Relaxed surfaces of Si16C15N (Cm)

Miller indices refer to the conventional cell with roughly a = 10.7 Å, b = 12.3 Å, c = 10.1 Å, beta = 90.0°. A slab's termination, or an adsorbate's site, needn't be the most stable one. Unless it was free, the lattice is the bulk crystal's, which may come from another functional.

A (100) slab (60 C, 4 N and 64 Si atoms), relaxed in r2SCAN with the first 64 atoms held:
128
Lattice="10.0963 0 0 0 12.3326 0 0 0 22.7082" pbc="T T F"
Si 7.404 1.142 9.314
Si 7.404 11.191 9.314
C 5.612 1.546 9.535
Si 2.503 1.552 9.545
C 0.617 4.622 9.549
Si 2.52 4.623 9.541
C 5.702 4.612 9.54
C 0.617 7.71 9.549
Si 2.52 7.709 9.541
C 5.702 7.721 9.54
Si 2.503 10.78 9.545
C 5.612 10.787 9.535
C 0.597 1.555 9.556
Si 7.598 4.617 9.565
Si 7.598 7.716 9.565
C 0.597 10.778 9.556
C 3.112 0 10.431
Si 4.996 0 10.425
C 3.151 3.088 10.427
Si 5.049 3.089 10.421
Si 10.072 3.1 10.441
C 3.156 6.166 10.413
Si 5.061 6.166 10.414
C 8.193 6.166 10.419
Si 10.082 6.166 10.435
C 3.151 9.244 10.427
Si 5.049 9.244 10.421
Si 10.072 9.233 10.441
Si 0.015 0 10.456
C 8.261 0 10.527
N 8.267 3.229 10.506
N 8.267 9.103 10.506
C 0.651 0 12.226
Si 2.537 0 12.218
C 5.682 0 12.195
Si 7.583 0 12.235
C 0.632 3.076 12.201
Si 2.526 3.079 12.196
C 5.707 3.088 12.181
Si 7.606 3.092 12.181
C 0.636 6.166 12.207
Si 2.525 6.166 12.192
C 5.662 6.166 12.185
C 5.707 9.244 12.181
Si 7.606 9.24 12.181
C 0.632 9.257 12.201
Si 2.526 9.254 12.196
Si 7.559 6.166 12.261
C 8.249 4.593 13.041
C 8.249 7.74 13.041
Si 0.015 1.54 13.095
C 3.174 1.548 13.089
Si 5.078 1.549 13.082
C 8.216 1.566 13.096
Si 0.016 4.618 13.091
C 3.14 4.621 13.081
Si 5.031 4.628 13.068
Si 0.016 7.715 13.091
C 3.14 7.712 13.081
Si 5.031 7.705 13.068
Si 0.015 10.792 13.095
C 3.174 10.784 13.089
Si 5.078 10.783 13.082
C 8.216 10.767 13.096
C 5.618 0 6.821
C 0.697 0 6.984
C 0.692 3.089 6.971
C 5.722 3.078 6.955
C 0.691 6.166 6.982
C 5.757 6.166 6.989
C 0.692 9.244 6.971
C 5.722 9.255 6.955
Si 2.417 0 7.087
Si 2.41 3.088 7.109
Si 7.444 3.085 7.118
Si 2.414 6.166 7.122
Si 2.41 9.244 7.109
Si 7.444 9.248 7.118
Si 7.353 0 7.198
Si 7.471 6.166 7.159
Si 5.048 1.521 7.637
Si 5.048 10.812 7.637
Si 0.046 1.543 7.683
C 3.18 1.548 7.725
C 8.264 1.56 7.653
Si 0.054 4.62 7.698
C 3.216 4.626 7.722
Si 5.109 4.613 7.689
Si 0.054 7.712 7.698
C 3.216 7.707 7.722
Si 5.109 7.72 7.689
Si 0.046 10.79 7.683
C 3.18 10.785 7.725
C 8.264 10.773 7.653
C 8.261 4.611 7.756
C 8.261 7.721 7.756
Si 2.583 1.546 14.933
C 0.684 1.555 14.91
C 5.78 1.556 14.923
Si 7.66 1.558 14.911
C 0.679 4.613 14.908
Si 2.575 4.623 14.933
C 5.779 4.612 14.896
Si 7.666 4.609 14.875
C 0.679 7.72 14.908
Si 2.575 7.71 14.933
C 5.779 7.721 14.896
Si 7.666 7.723 14.875
C 0.684 10.777 14.91
Si 2.583 10.787 14.933
C 5.78 10.776 14.923
Si 7.66 10.774 14.911
Si 4.978 0 15.523
Si 10.022 0 15.484
Si 4.955 3.088 15.519
N 8.306 3.089 15.533
Si 4.983 6.166 15.508
Si 10.014 6.166 15.481
Si 4.955 9.244 15.519
N 8.306 9.244 15.533
C 3.254 0 15.63
C 8.292 0 15.65
C 3.234 3.087 15.649
C 3.257 6.166 15.622
C 8.284 6.166 15.621
C 3.234 9.246 15.649
Si 10.058 3.084 15.751
Si 10.058 9.248 15.751

A (110) slab (60 C, 4 N and 64 Si atoms), relaxed in r2SCAN with the first 56 atoms held:
128
Lattice="8.1447 0 0 0.0214 10.0963 0 0 0 29.2694" pbc="T T F"
C 0.024 0.615 11.236
Si 0.022 2.508 11.234
C 0.012 5.69 11.23
Si 8.158 7.589 11.233
C 4.666 3.146 11.902
Si 4.671 5.051 11.903
C 4.681 8.183 11.907
Si 4.695 10.072 11.919
Si 2.927 2.514 12.25
C 2.927 0.611 12.257
C 2.924 5.696 12.256
Si 2.948 7.592 12.272
Si 7.582 0 12.918
C 7.58 3.123 12.913
Si 7.569 5.015 12.907
C 7.585 8.233 12.864
Si 5.827 2.512 13.249
C 5.829 5.65 13.244
C 5.833 0.624 13.26
Si 5.883 7.546 13.301
C 2.345 3.146 13.923
Si 2.345 5.044 13.919
N 2.514 8.261 13.891
Si 2.378 10.067 13.927
C 0.61 0.595 14.266
Si 0.604 2.501 14.259
C 0.599 5.611 14.256
Si 0.153 7.404 14.352
Si 5.237 0.005 14.941
C 5.239 3.128 14.932
Si 5.24 5.02 14.917
C 5.202 8.238 14.919
Si 3.504 7.599 15.249
C 3.489 0.625 15.275
Si 3.492 2.518 15.269
C 3.496 5.7 15.251
Si 6.569 7.407 15.844
C 0.01 3.112 15.944
Si 8.154 4.996 15.939
Si 0.019 0.015 15.963
C 0.083 8.261 16.017
C 6.4 0.6 16.297
Si 6.399 2.506 16.287
C 6.404 5.616 16.275
C 2.918 3.168 16.945
Si 2.919 5.072 16.939
C 2.946 8.21 16.939
Si 2.909 0.009 16.954
C 1.177 0.649 17.303
Si 1.176 2.534 17.297
C 1.167 5.68 17.28
Si 1.197 7.58 17.31
C 5.813 3.155 17.958
Si 5.813 5.054 17.954
Si 5.829 10.077 17.977
N 5.769 8.272 18.111
C 6.398 3.219 6.926
C 6.406 8.276 6.95
Si 6.282 4.954 7.082
Si 6.302 10.025 7.071
C 4.686 0.701 7.271
C 4.692 5.743 7.252
Si 4.872 2.434 7.401
Si 4.883 7.473 7.401
C 1.158 3.197 7.985
Si 7.656 7.579 8.048
C 1.168 8.248 8.026
Si 7.614 2.553 8.141
Si 1.139 4.937 8.087
Si 1.152 9.998 8.097
C 7.597 0.652 8.175
C 7.605 5.715 8.165
Si 4.085 5.059 8.847
Si 4.074 0.014 8.855
C 4.068 3.169 8.896
C 4.092 8.22 8.899
C 2.356 0.651 9.248
Si 2.33 2.541 9.205
C 2.365 5.694 9.242
Si 2.351 7.575 9.224
Si 6.992 0.005 9.897
C 6.999 3.133 9.895
Si 6.997 5.023 9.895
N 6.988 8.212 9.931
C 5.252 0.601 10.241
Si 5.261 2.514 10.239
C 5.265 5.687 10.226
Si 5.253 7.572 10.25
C 1.77 3.147 10.925
Si 1.767 5.044 10.922
C 1.768 8.197 10.938
Si 1.791 10.086 10.921
C 4.066 0.622 18.281
Si 4.072 2.521 18.278
C 4.081 5.708 18.27
Si 4.105 7.595 18.289
Si 0.563 0.013 18.951
C 0.591 3.167 18.967
Si 0.57 5.073 18.965
C 0.566 8.214 18.958
C 6.974 0.62 19.304
Si 6.991 2.521 19.297
C 6.971 5.701 19.288
Si 6.96 7.589 19.313
Si 3.504 0.027 20.004
C 3.483 3.197 19.96
Si 3.519 5.093 20.002
C 3.46 8.237 19.976
C 1.769 0.65 20.305
C 1.779 5.727 20.314
Si 1.726 7.599 20.315
Si 1.759 2.555 20.356
C 6.391 3.211 21.048
C 6.382 8.254 21.025
Si 6.341 0.032 21.061
Si 4.726 2.435 21.079
Si 6.404 5.123 21.083
Si 4.731 7.473 21.084
C 4.664 0.705 21.226
C 4.69 5.741 21.225
Si 0.955 4.969 21.795
N 1.052 8.321 21.782
Si 0.961 10.014 21.761
C 1.165 3.228 21.955
Si 7.723 2.437 22.09
C 7.588 0.694 22.268
C 7.632 5.808 22.252
Si 7.616 7.596 22.343

A (001) slab (60 C, 4 N and 64 Si atoms), relaxed in r2SCAN with the first 64 atoms held:
128
Lattice="8.1447 0 0 -1.1922 8.057 0 0 0 32.1071" pbc="T T F"
Si 0.009 0.011 11.881
Si 5.813 2.026 11.934
Si 3.479 4.031 11.945
Si 6.377 5.035 11.907
Si 1.153 6.047 11.934
Si 4.048 7.045 11.907
Si 2.919 1.011 11.954
Si 0.573 3.035 11.954
C 6.404 0.348 12.499
C 4.637 5.374 12.541
C -0.593 6.386 12.499
C 1.167 1.353 12.561
C 4.086 2.356 12.589
C 6.965 3.36 12.586
C 1.732 4.386 12.589
C 2.304 7.382 12.586
Si 7.105 6.487 14.292
Si 5.377 7.978 14.292
Si 4.691 5.436 14.437
Si 1.197 1.387 14.461
Si 4.102 2.382 14.485
Si 6.966 3.367 14.485
Si 1.756 4.407 14.485
Si 2.311 7.384 14.485
C 0.083 0.096 15.145
C 2.946 1.018 15.092
C 0.576 3.063 15.092
C 3.489 4.043 15.078
C 6.393 5 15.125
C 4.01 7.056 15.125
N 5.769 2.19 15.151
N 1.322 6.028 15.151
Si 0.041 0.047 16.995
Si 2.931 1.038 16.987
Si 5.829 2.061 16.956
Si 0.598 3.051 16.987
Si 3.503 4.06 16.966
Si 6.411 5.059 16.988
Si 1.186 6.067 16.956
Si 4.066 7.082 16.988
C 6.421 0.383 17.58
C 1.198 1.388 17.626
C 4.094 2.381 17.601
C 6.998 3.379 17.607
C 1.756 4.399 17.601
C 4.662 5.403 17.611
C -0.561 6.408 17.58
C 2.318 7.417 17.607
Si 6.42 0.377 19.486
Si 1.197 1.387 19.512
Si 4.093 2.381 19.504
Si 6.996 3.381 19.501
Si 1.756 4.397 19.504
Si 4.656 5.396 19.499
Si -0.566 6.406 19.486
Si 2.321 7.416 19.501
C 0.031 0.036 20.093
C 2.939 1.036 20.146
C 5.834 2.05 20.131
C 0.595 3.059 20.146
C 3.495 4.051 20.136
C 6.409 5.061 20.112
C 1.174 6.072 20.131
C 4.068 7.081 20.112
Si 0.012 0.014 6.558
Si 5.812 2.029 6.561
Si 3.481 4.034 6.567
Si 1.157 6.046 6.561
Si 2.96 1.071 7.276
Si 0.626 3.084 7.276
Si 6.434 5.095 7.278
Si 4.098 7.111 7.278
C 6.443 0.391 7.455
C 1.178 1.365 7.479
C 4.111 2.405 7.474
C 6.989 3.373 7.474
C 1.777 4.418 7.474
C 4.649 5.388 7.475
C -0.556 6.431 7.455
C 2.313 7.407 7.474
Si 6.42 0.368 9.355
Si 1.163 1.347 9.431
Si 4.086 2.376 9.374
Si 6.967 3.347 9.423
Si 1.752 4.39 9.374
Si 4.623 5.358 9.423
Si -0.576 6.405 9.355
Si 2.292 7.382 9.423
C 0.01 0.011 9.996
C 2.918 1.014 10.037
C 5.815 2.023 10.028
C 0.576 3.035 10.037
C 3.475 4.027 10.039
C 6.388 5.039 10.002
C 1.15 6.048 10.028
C 4.05 7.056 10.002
Si 0.022 0.026 22.032
Si 5.836 2.046 22.032
Si 6.416 5.063 22.04
Si 1.17 6.073 22.032
Si 4.07 7.088 22.04
Si 2.941 1.035 22.063
Si 0.593 3.061 22.063
Si 3.498 4.054 22.056
C 6.425 0.373 22.612
C 1.185 1.373 22.623
C 4.099 2.382 22.63
C 6.99 3.385 22.622
C 1.756 4.403 22.63
C 4.666 5.407 22.614
C -0.571 6.41 22.612
C 2.325 7.41 22.622
Si 6.401 0.404 24.567
Si 4.133 2.363 24.583
Si 6.961 3.346 24.577
Si 1.732 4.434 24.583
Si 4.679 5.422 24.648
Si -0.537 6.391 24.567
Si 2.291 7.376 24.577
Si 1.203 1.395 24.667
C 0.022 0.025 24.968
C 2.958 1.016 24.993
N 5.836 2.039 24.979
C 0.572 3.074 24.993
C 3.501 4.057 24.979
C 6.433 5.045 24.982
N 1.162 6.071 24.979
C 4.049 7.102 24.982
